Relaxed structures from a DFT study of the aqueous cleavage of the Si-O bond of Si(OCH3)2(CH=CH2)-OCH3 by acid hydrolysis with H3O⁺; 3 further explicit waters

They can include metastable forms and fragments. Learned potentials proposed many of the starting structures.

The reactants' complex (5 C, 21 H, 7 O and 1 Si atoms, charge +1, singlet), relaxed in B3LYP-D4 in a continuum of water:
34
pbc="F F F"
C -0.454 -3.201 -1.837
C -0.961 -1.958 -1.782
Si -0.369 -0.671 -0.61
O 0.715 0.351 -1.31
C 1.936 -0.03 -1.961
O -1.592 0.275 -0.054
C -2.494 1.054 -0.856
O 0.381 -1.314 0.7
C -0.181 -2.22 1.663
O -1.294 1.295 2.474
O 0.795 2.949 -0.497
O 2.415 0.152 1.789
O 1.014 2.294 1.972
H 0.343 -3.532 -1.161
H -0.814 -3.943 -2.558
H -1.758 -1.688 -2.488
H 2.7 -0.29 -1.211
H 1.77 -0.891 -2.627
H 2.284 0.826 -2.554
H -3.305 1.405 -0.204
H -1.97 1.922 -1.284
H -2.92 0.445 -1.667
H -0.784 -2.993 1.166
H 0.65 -2.698 2.199
H -0.808 -1.666 2.377
H -1.504 0.911 1.589
H 0.084 1.938 2.232
H -1.985 1.953 2.647
H -0.046 3.388 -0.703
H 0.716 2.039 -0.875
H 3.136 0.241 1.146
H 1.754 -0.443 1.359
H 1.627 1.468 1.921
H 0.92 2.631 1.004

The products' complex (5 C, 21 H, 7 O and 1 Si atoms, charge +1, singlet), relaxed in B3LYP-D4 in a continuum of water:
34
pbc="F F F"
C -3.177 0.016 -2.367
C -1.974 -0.569 -2.243
Si -0.757 -0.144 -0.933
O 0.582 0.595 -1.54
C 0.592 1.78 -2.352
O -0.201 -1.475 -0.143
C 0.464 -2.596 -0.75
O 0.497 -1.238 2.471
C -0.633 -0.994 3.315
O 2.965 0.23 -0.268
O 0.28 2.561 1.618
O -1.376 0.878 0.195
O 2.036 0.739 2.073
H -3.877 -0.262 -3.163
H -3.516 0.798 -1.678
H -1.695 -1.345 -2.969
H 0.366 2.664 -1.736
H 1.596 1.883 -2.783
H -0.147 1.701 -3.163
H 0.55 -3.386 0.008
H -0.115 -2.976 -1.605
H 1.47 -2.303 -1.088
H -1.182 -0.095 2.991
H -0.26 -0.839 4.337
H -1.313 -1.86 3.306
H 3.244 -0.695 -0.36
H 2.464 0.523 1.164
H 2.134 0.306 -0.798
H 0.588 3.275 1.038
H -0.372 2.049 1.084
H 0.19 -1.376 1.542
H -2.244 0.712 0.593
H 1.431 -0.074 2.298
H 1.388 1.517 1.904

An intermediate (5 C, 21 H, 7 O and 1 Si atoms, charge +1, singlet), relaxed in B3LYP-D4 in a continuum of water:
34
pbc="F F F"
C 1.227 -1.348 2.39
C 1.307 -0.139 1.812
Si 0.36 0.372 0.306
O 1.082 1.139 -0.951
C 1.439 0.629 -2.235
O -1.286 0.554 0.351
C -2.19 -0.322 1.032
O 0.467 2.306 1.088
C -0.357 2.719 2.192
O 2.396 -2.727 -0.677
O 0.267 -1.279 -0.416
O -2.46 0.787 -2.154
O -1.349 -1.691 -2.356
H 1.787 -1.585 3.301
H 0.601 -2.149 1.986
H 1.948 0.614 2.284
H 2.095 -0.25 -2.148
H 1.978 1.423 -2.769
H 0.544 0.353 -2.812
H -3.179 0.156 1.041
H -1.864 -0.49 2.07
H -2.261 -1.291 0.515
H -0.271 1.945 2.964
H -1.406 2.815 1.879
H 0.017 3.675 2.584
H 2.996 -2.564 0.069
H 0.438 2.962 0.372
H 2.902 -2.469 -1.465
H 1.105 -1.841 -0.527
H -0.386 -1.477 -1.187
H -2.039 1.456 -2.715
H -2.048 0.896 -1.268
H -1.834 -0.826 -2.405
H -2.025 -2.356 -2.148

A reactant or product on its own (5 C, 12 H, 3 O and 1 Si atoms, singlet), relaxed in B3LYP-D4 in a continuum of water:
21
pbc="F F F"
C 0.36 2.635 -0.658
C 0.444 1.43 -1.245
Si 0.008 -0.141 -0.389
O -1.512 -0.654 -0.735
C -2.718 0.021 -0.373
O 1.04 -1.294 -0.922
C 1.055 -2.662 -0.506
O 0.057 0.018 1.246
C 1.22 0.305 2.024
H 0.592 3.562 -1.196
H 0.056 2.748 0.388
H 0.756 1.384 -2.297
H -2.864 0.001 0.719
H -2.7 1.071 -0.711
H -3.559 -0.494 -0.856
H 0.131 -3.175 -0.818
H 1.155 -2.739 0.589
H 1.916 -3.154 -0.979
H 1.676 1.26 1.718
H 0.919 0.377 3.079
H 1.969 -0.497 1.921

A reactant or product on its own (4 C, 10 H, 3 O and 1 Si atoms, singlet), relaxed in B3LYP-D4 in a continuum of water:
18
pbc="F F F"
C -1.846 0.961 1.807
C -1.557 -0.26 1.327
Si -0.541 -0.582 -0.171
O -1.342 -1.663 -1.117
O -0.293 0.856 -0.919
C 0.507 1.066 -2.084
O 0.906 -1.295 0.165
C 1.973 -0.666 0.88
H -2.436 1.099 2.72
H -1.505 1.873 1.307
H -1.927 -1.135 1.878
H -0.864 -2.124 -1.823
H 1.561 0.814 -1.888
H 0.439 2.127 -2.361
H 0.144 0.454 -2.927
H 2.794 -1.389 0.978
H 1.646 -0.359 1.888
H 2.34 0.222 0.34
